Relaxed point defects in Cd5SeS4 (R3m)

Each is one defect in a periodic cell, named by the atoms that it adds and removes. Nearby atoms may have rearranged, and its site needn't be the most stable one. Unless it was free, the lattice is the bulk crystal's, which may come from another functional.

P in place of one Se atom (Cd35PS28Se6, charge +1), relaxed in r2SCAN+rVV10:
70
Lattice="-8.3411 -7.2236 0 2.0853 -10.8354 0 0 -2.4079 17.0432" pbc="T T T"
Cd 2.051 -10.842 -0.001
Cd -4.325 -14.481 0.175
Cd -6.415 -10.962 0.176
P -6.616 -13.451 0.252
S 0.635 -6.845 2.044
S -6.25 -17.932 2.52
S -1.985 -10.869 2.466
S -4.109 -7.122 2.468
S -1.887 -3.587 2.503
S -3.888 -14.45 2.682
S -6.034 -10.574 2.669
Cd 0.262 -4.662 3.347
Cd -6.065 -15.535 3.361
Cd -4.089 -12.044 3.377
Cd 0.101 -12.037 3.352
Cd -2.431 -8.65 3.422
Cd -6.246 -8.182 3.415
Cd -3.888 -4.78 3.443
S -6.257 -15.605 5.873
S -4.13 -12.004 5.916
S 0.032 -12.039 5.874
S -6.232 -8.357 5.935
S -2.04 -8.414 5.858
S -4.125 -4.812 5.948
S 0.047 -4.819 5.856
Cd -4.174 -16.786 6.725
Cd -6.212 -13.212 6.726
Cd -2.053 -13.227 6.703
Cd -4.16 -9.601 6.719
Cd 0.042 -9.645 6.687
Cd -2.032 -6.003 6.69
Cd 0.037 -2.41 6.673
S -2.068 -13.239 9.237
S -4.188 -9.633 9.241
S -0.006 -9.629 9.227
S -2.102 -6.056 9.211
S -0.016 -2.449 9.209
S -4.219 -16.829 9.256
S -6.261 -13.256 9.263
Cd -6.278 -18.117 9.997
Cd -4.142 -14.42 10.046
Cd -6.268 -10.843 10.045
Cd -2.097 -10.831 10.022
Cd -4.215 -7.218 9.996
Cd -0.026 -7.221 10.036
Cd -2.095 -3.659 10.019
S -4.261 -7.232 12.523
S -2.138 -3.729 12.548
S -6.325 -18.14 12.571
S -4.181 -14.456 12.612
S -2.151 -10.873 12.561
S -6.313 -10.841 12.58
S -0.081 -7.235 12.608
Cd -6.299 -15.694 12.883
Cd -0.099 -12.162 13.287
Cd -2.212 -8.461 13.318
Cd -4.245 -12.031 13.413
Cd -6.284 -8.451 13.423
Cd -0.025 -4.814 13.449
Cd -2.12 -15.72 13.46
Se -0.111 -12.268 15.916
Se -2.316 -8.422 15.946
Se -4.376 -12.183 16.038
Se -6.33 -8.397 16.045
Se -2.25 -15.753 16.081
Se -0.04 -4.847 16.071
Cd -0.157 -9.748 16.221
Cd -2.246 -13.315 16.991
Cd -4.312 -9.762 16.987
Cd -2.154 -6.033 17.03

P in place of one Se atom (Cd35PS28Se6, charge +3), loosely relaxed in r2SCAN+rVV10:
70
Lattice="-8.3411 -7.2236 0 2.0853 -10.8354 0 0 -2.4079 17.0432" pbc="T T T"
Cd -4.046 -7.471 0.109
Cd -8.283 -7.435 0.094
Cd -2.146 -3.688 0.082
Cd -2.074 -10.945 0.169
Cd -6.232 -10.488 0.18
S -4.199 -14.436 2.379
S 0.043 -7.225 2.407
S -6.227 -18.107 2.579
S -6.257 -10.874 2.586
S -2.066 -10.84 2.63
S -4.147 -7.27 2.583
S -2.106 -3.616 2.556
Cd -6.231 -15.663 3.307
Cd -0.045 -4.859 3.341
Cd -4.231 -4.819 3.284
Cd -4.149 -12.097 3.365
Cd 0.026 -12.06 3.424
Cd -2.022 -8.403 3.376
Cd -6.231 -8.45 3.457
S -6.249 -15.647 5.839
S -4.174 -4.778 5.811
S -4.174 -12.041 5.875
S 0.026 -12.023 5.941
S -2.081 -8.395 5.885
S -0.004 -4.858 5.855
S -6.258 -8.418 5.964
Cd -4.137 -16.807 6.646
Cd -6.25 -13.253 6.663
Cd -2.082 -13.227 6.658
Cd -4.149 -9.638 6.664
Cd -0.009 -9.59 6.657
Cd -2.122 -5.988 6.669
Cd 0.005 -2.477 6.652
S -4.147 -16.795 9.226
S -6.264 -13.181 9.212
S -2.094 -13.212 9.201
S -4.135 -9.605 9.209
S -0.012 -9.559 9.238
S -2.13 -5.964 9.211
S -0.007 -2.433 9.228
Cd -6.251 -18.05 9.436
Cd -0.024 -7.123 9.934
Cd -4.188 -14.375 9.964
Cd -6.207 -10.776 9.994
Cd -2.073 -10.832 9.989
Cd -4.17 -7.226 10
Cd -2.131 -3.578 10.018
S -4.079 -14.313 12.541
S -2.076 -10.731 12.547
S -0.126 -7.051 12.51
S 0.004 -14.292 12.572
S -6.28 -10.694 12.553
S -4.201 -7.12 12.551
Cd -6.291 -15.126 13.129
Cd -4.19 -11.885 13.316
Cd -2.026 -15.58 13.388
Cd -2.138 -8.345 13.352
Cd -0.011 -4.649 13.357
Cd -0.197 -12.001 13.556
Cd -6.049 -8.42 13.611
S -6.225 -17.727 13.672
P -6.345 -16.709 15.488
Se -2.09 -15.686 16.026
Se -4.104 -12.235 15.965
Se -2.184 -8.451 15.984
Se -0.033 -4.994 15.99
Se 0.054 -12.152 16.187
Se -6.144 -8.658 16.205
Cd -4.208 -16.949 16.908
Cd -0.147 -9.624 16.967

P in place of one Se atom (Cd35PS28Se6, charge +2, atomic moments summing to 0.6 μB), relaxed in r2SCAN+rVV10:
70
Lattice="-8.3411 -7.2236 0 2.0853 -10.8354 0 0 -2.4079 17.0432" pbc="T T T"
Cd 2.065 -10.844 0.028
Cd -6.436 -10.871 0.131
Cd -4.253 -14.462 0.172
P -6.601 -13.482 0.321
S 0.705 -6.865 2.061
S -6.24 -17.976 2.532
S -1.978 -10.867 2.459
S -4.108 -7.16 2.467
S -1.918 -3.595 2.493
S -6.032 -10.659 2.613
S -3.866 -14.474 2.667
Cd -5.989 -15.605 3.405
Cd -4.048 -12.075 3.393
Cd 0.086 -12.044 3.382
Cd -6.23 -8.25 3.401
Cd 0.209 -4.615 3.371
Cd -2.459 -8.685 3.481
Cd -3.887 -4.827 3.467
S -6.255 -15.62 5.888
S 0.032 -12.054 5.888
S -4.128 -12.004 5.912
S -6.23 -8.394 5.912
S -2.036 -8.419 5.89
S 0.049 -4.841 5.852
S -4.133 -4.824 5.956
Cd -4.173 -16.824 6.724
Cd -6.201 -13.221 6.73
Cd -2.058 -13.237 6.713
Cd 0.043 -9.661 6.706
Cd -4.156 -9.607 6.745
Cd -2.038 -6.003 6.709
Cd 0.036 -2.429 6.684
S -4.222 -16.838 9.25
S -2.069 -13.24 9.24
S -0.003 -9.632 9.24
S -2.101 -6.047 9.225
S -0.015 -2.459 9.211
S -6.262 -13.255 9.261
S -4.185 -9.635 9.258
Cd -6.277 -18.128 9.986
Cd -4.143 -14.426 10.021
Cd -6.265 -10.846 10.042
Cd -2.093 -10.836 10.02
Cd -4.216 -7.213 9.981
Cd -0.025 -7.22 10.024
Cd -2.098 -3.651 10.027
S -4.262 -7.227 12.514
S -6.322 -18.139 12.565
S -4.181 -14.454 12.592
S -2.147 -10.88 12.568
S -6.313 -10.835 12.583
S -0.076 -7.238 12.605
S -2.141 -3.705 12.565
Cd -6.292 -15.695 12.823
Cd -0.089 -12.143 13.291
Cd -2.208 -8.464 13.256
Cd -2.126 -15.717 13.42
Cd -4.248 -12.037 13.372
Cd -6.284 -8.442 13.391
Cd -0.027 -4.817 13.392
Se -0.039 -12.144 15.947
Se -2.412 -8.358 15.906
Se -4.36 -12.183 16.018
Se -6.348 -8.371 16.035
Se -0.075 -4.841 16.04
Se -2.248 -15.668 16.054
Cd -0.305 -9.643 16.316
Cd -2.186 -13.234 16.987
Cd -4.352 -9.766 17
Cd -2.199 -5.989 17.035

P in place of one Se atom (Cd80PS64Se15, charge -1), relaxed in r2SCAN+rVV10:
160
Lattice="-16.6823 0 0 -8.3411 -14.4473 0 -8.3411 4.8158 17.0432" pbc="T T T"
Cd -12.523 -14.439 0.005
Cd -22.921 -10.827 0.004
Cd -10.429 -10.834 0.005
Cd -18.765 -3.615 0.007
Cd -14.598 -3.625 0.006
Cd -16.681 0.003 0.006
Cd -12.51 0.001 0.007
S -22.94 -10.839 2.537
S -18.781 -10.846 2.518
S -14.582 -10.845 2.517
S -10.42 -10.84 2.537
S -20.841 -7.227 2.523
S -16.68 -7.206 2.514
S -12.518 -7.231 2.52
S -8.339 -7.226 2.531
S -18.764 -3.603 2.539
S -14.598 -3.607 2.538
S -10.428 -3.612 2.53
S -6.252 -3.611 2.531
S -16.681 0.001 2.537
S -12.519 -0.003 2.539
S -8.342 0.009 2.521
S -4.164 -0.001 2.537
Cd -20.843 -12.035 3.34
Cd -16.682 -12.013 3.32
Cd -12.521 -12.033 3.34
Cd -22.925 -8.426 3.336
Cd -18.74 -8.443 3.314
Cd -14.622 -8.442 3.317
Cd -10.434 -8.427 3.336
Cd -20.847 -4.824 3.337
Cd -16.683 -4.83 3.339
Cd -12.516 -4.828 3.334
Cd -8.341 -4.816 3.34
Cd -10.422 -1.198 3.336
Cd -6.262 -1.196 3.335
Cd -25.021 -12.038 3.352
Cd -18.768 -1.202 3.354
Cd -14.599 -1.207 3.355
S -25.022 -12.041 5.89
S -20.857 -12.042 5.885
S -16.682 -12.041 5.872
S -12.507 -12.041 5.884
S -22.937 -8.428 5.877
S -18.767 -8.427 5.867
S -14.595 -8.426 5.869
S -10.426 -8.429 5.877
S -20.852 -4.815 5.878
S -16.682 -4.812 5.884
S -12.512 -4.816 5.876
S -8.341 -4.816 5.879
S -18.765 -1.201 5.892
S -14.6 -1.203 5.892
S -10.427 -1.203 5.877
S -6.255 -1.203 5.876
Cd -25.023 -9.63 6.7
Cd -20.847 -9.63 6.694
Cd -16.682 -9.632 6.684
Cd -12.517 -9.63 6.694
Cd -22.937 -6.021 6.699
Cd -18.766 -6.025 6.694
Cd -14.599 -6.025 6.694
Cd -10.428 -6.021 6.699
Cd -20.855 -2.408 6.7
Cd -16.683 -2.411 6.709
Cd -12.512 -2.41 6.7
Cd -8.342 -2.406 6.698
Cd -18.768 1.206 6.709
Cd -14.596 1.204 6.71
Cd -10.424 1.207 6.695
Cd -6.259 1.207 6.695
S -25.022 -9.628 9.232
S -20.852 -9.63 9.232
S -16.681 -9.632 9.226
S -12.509 -9.629 9.233
S -22.938 -6.019 9.229
S -18.769 -6.02 9.232
S -14.593 -6.02 9.233
S -10.425 -6.019 9.229
S -20.855 -2.41 9.233
S -16.681 -2.41 9.244
S -12.508 -2.41 9.232
S -8.34 -2.409 9.229
S -18.766 1.204 9.243
S -14.595 1.204 9.244
S -10.424 1.201 9.233
S -6.256 1.201 9.234
Cd -27.105 -10.832 10.061
Cd -22.939 -10.832 10.061
Cd -18.767 -10.837 10.052
Cd -14.595 -10.836 10.052
Cd -25.023 -7.218 10.073
Cd -20.858 -7.221 10.063
Cd -16.682 -7.224 10.052
Cd -12.506 -7.221 10.064
Cd -22.943 -3.615 10.074
Cd -18.772 -3.613 10.062
Cd -14.592 -3.613 10.062
Cd -10.421 -3.615 10.073
Cd -20.854 -0.005 10.06
Cd -16.681 -0.001 10.064
Cd -12.508 -0.005 10.062
Cd -8.34 -0.007 10.064
S -27.108 -10.828 12.592
S -22.936 -10.828 12.593
S -18.766 -10.835 12.588
S -14.597 -10.835 12.588
S -25.024 -7.203 12.585
S -20.861 -7.219 12.594
S -16.682 -7.224 12.588
S -12.503 -7.217 12.596
S -22.957 -3.623 12.586
S -18.774 -3.617 12.594
S -14.591 -3.617 12.594
S -10.407 -3.62 12.586
S -20.856 -0.002 12.592
S -16.681 -0.001 12.599
S -12.505 -0.002 12.593
S -8.34 -0.01 12.596
Cd -27.084 -8.412 13.434
Cd -22.963 -8.411 13.434
Cd -18.777 -8.422 13.409
Cd -14.588 -8.422 13.41
Cd -20.881 -4.804 13.433
Cd -16.683 -4.813 13.412
Cd -12.486 -4.802 13.436
Cd -22.938 -1.233 13.431
Cd -18.772 -1.209 13.415
Cd -14.59 -1.208 13.416
Cd -10.425 -1.232 13.436
Cd -20.849 2.406 13.411
Cd -16.681 2.414 13.414
Cd -12.515 2.406 13.412
Cd -8.341 2.397 13.41
Cd -25.026 -4.817 13.598
Se -31.282 -8.424 16.048
Se -18.764 -8.431 16.047
Se -16.677 -4.819 16.048
Se -25.018 2.415 16.048
Se -20.855 2.407 16.048
Se -12.508 2.413 16.049
Se -27.13 -8.418 16.06
Se -22.924 -8.416 16.061
Se -29.191 -4.834 16.06
P -25.024 -4.814 16.06
Se -20.847 -4.842 16.058
Se -27.083 -1.189 16.06
Se -22.95 -1.196 16.057
Se -18.773 -1.213 16.052
Se -14.583 -1.209 16.053
Se -16.683 2.417 16.051
Cd -25.026 -9.594 17.022
Cd -26.975 -5.948 16.995
Cd -23.07 -5.941 16.995
Cd -25.019 -2.559 16.989
Cd -29.154 -2.423 17.025
Cd -20.882 -2.437 17.022
Cd -16.678 -2.408 17.041
Cd -18.766 1.199 17.04
Cd -14.598 1.204 17.041

P in place of one Se atom (Cd80PS64Se15, atomic moments summing to 0.6 μB), loosely relaxed in r2SCAN+rVV10:
160
Lattice="-16.6823 0 0 -8.3411 -14.4473 0 -8.3411 4.8158 17.0432" pbc="T T T"
Cd -10.439 -10.849 -0.001
Cd -8.371 -7.227 0.001
Cd -18.76 -3.584 0.016
Cd -10.434 -3.611 0.003
Cd -16.641 -0.014 0.002
Cd -4.118 -0.017 0.017
Cd -18.665 -10.739 0.074
S -22.933 -10.837 2.518
S -14.582 -10.842 2.503
S -10.417 -10.838 2.525
S -20.852 -7.227 2.521
S -16.69 -7.221 2.516
S -12.515 -7.228 2.522
S -8.344 -7.225 2.525
S -18.762 -3.61 2.537
S -14.591 -3.618 2.517
S -10.426 -3.609 2.528
S -6.255 -3.609 2.524
S -16.672 -0.005 2.526
S -12.5 0.001 2.516
S -8.337 0.011 2.519
S -4.158 -0.004 2.538
S -18.76 -10.825 2.576
Cd -25.021 -12.045 3.349
Cd -20.859 -12.047 3.346
Cd -16.652 -12.031 3.346
Cd -12.51 -12.038 3.34
Cd -22.939 -8.428 3.338
Cd -14.609 -8.438 3.326
Cd -10.434 -8.43 3.34
Cd -20.854 -4.821 3.337
Cd -16.676 -4.824 3.339
Cd -12.51 -4.825 3.339
Cd -8.341 -4.816 3.338
Cd -14.587 -1.213 3.329
Cd -10.414 -1.2 3.339
Cd -6.257 -1.2 3.336
Cd -18.762 -8.406 3.379
Cd -18.759 -1.206 3.357
S -25.024 -12.046 5.884
S -20.854 -12.042 5.882
S -16.677 -12.038 5.884
S -12.51 -12.04 5.881
S -22.943 -8.434 5.874
S -18.77 -8.423 5.909
S -14.595 -8.428 5.87
S -10.429 -8.432 5.877
S -20.852 -4.814 5.875
S -16.678 -4.814 5.879
S -12.513 -4.815 5.875
S -8.342 -4.817 5.874
S -18.762 -1.201 5.892
S -14.593 -1.205 5.868
S -10.426 -1.201 5.874
S -6.255 -1.202 5.874
Cd -25.03 -9.636 6.697
Cd -20.862 -9.636 6.703
Cd -16.677 -9.632 6.698
Cd -12.514 -9.634 6.698
Cd -22.938 -6.024 6.684
Cd -18.767 -6.009 6.703
Cd -14.597 -6.024 6.694
Cd -10.429 -6.023 6.687
Cd -20.855 -2.407 6.693
Cd -16.677 -2.408 6.698
Cd -12.512 -2.408 6.69
Cd -8.342 -2.409 6.686
Cd -18.773 1.204 6.712
Cd -14.597 1.197 6.699
Cd -10.423 1.206 6.693
Cd -6.254 1.203 6.698
S -25.023 -9.635 9.234
S -20.852 -9.634 9.238
S -16.676 -9.634 9.236
S -12.507 -9.634 9.237
S -22.931 -6.025 9.219
S -18.763 -6.017 9.24
S -14.59 -6.022 9.233
S -10.422 -6.025 9.222
S -20.849 -2.407 9.23
S -16.678 -2.409 9.237
S -12.508 -2.41 9.226
S -8.336 -2.408 9.22
S -14.594 1.2 9.234
S -10.42 1.201 9.23
S -6.253 1.2 9.236
S -18.772 1.205 9.251
Cd -18.765 -10.839 10.047
Cd -14.592 -10.84 10.05
Cd -25.017 -7.222 10.048
Cd -16.678 -7.225 10.047
Cd -22.938 -3.62 10.037
Cd -14.591 -3.615 10.049
Cd -10.418 -3.618 10.038
Cd -16.681 -0.001 10.05
Cd -12.506 -0.005 10.047
Cd -27.105 -10.833 10.063
Cd -22.939 -10.838 10.051
Cd -20.851 -7.224 10.054
Cd -12.504 -7.226 10.051
Cd -18.767 -3.611 10.054
Cd -20.858 -0.007 10.062
Cd -8.338 -0.008 10.054
S -27.112 -10.823 12.604
S -22.937 -10.835 12.585
S -18.764 -10.837 12.583
S -14.596 -10.84 12.587
S -25.014 -7.2 12.575
S -20.851 -7.22 12.588
S -16.679 -7.225 12.584
S -12.503 -7.224 12.587
S -22.934 -3.617 12.564
S -18.769 -3.613 12.594
S -14.59 -3.615 12.589
S -10.403 -3.622 12.566
S -20.866 -0.002 12.602
S -16.687 0.004 12.588
S -12.509 -0.002 12.581
S -8.337 -0.013 12.588
Cd -27.083 -8.407 13.405
Cd -22.949 -8.421 13.4
Cd -18.772 -8.428 13.4
Cd -14.593 -8.428 13.391
Cd -20.864 -4.811 13.419
Cd -16.681 -4.818 13.402
Cd -12.488 -4.809 13.384
Cd -22.943 -1.23 13.429
Cd -18.772 -1.204 13.402
Cd -14.596 -1.202 13.395
Cd -10.428 -1.227 13.398
Cd -20.853 2.407 13.416
Cd -16.681 2.411 13.406
Cd -12.511 2.405 13.4
Cd -8.344 2.396 13.393
Cd -25.002 -4.801 13.508
Se -22.889 -8.472 16.036
Se -31.245 -8.419 16.031
Se -18.727 -8.438 16.038
Se -29.128 -4.801 16.039
P -24.992 -4.792 16.006
Se -16.674 -4.823 16.045
Se -27.145 -1.16 16.035
Se -18.805 -1.208 16.044
Se -14.637 -1.187 16.035
Se -25.002 2.402 16.033
Se -16.701 2.425 16.043
Se -12.51 2.405 16.037
Se -27.074 -8.331 16.052
Se -20.911 -4.863 16.063
Se -23.012 -1.274 16.067
Se -20.863 2.416 16.054
Cd -29.147 -9.606 17.033
Cd -25.017 -9.604 17.031
Cd -23.097 -6.063 16.999
Cd -31.242 -6.014 17.036
Cd -25.162 -2.536 17.017
Cd -20.884 -2.44 17.034
Cd -12.546 -2.38 17.033
Cd -22.942 1.149 17.032
Cd -14.609 1.225 17.041
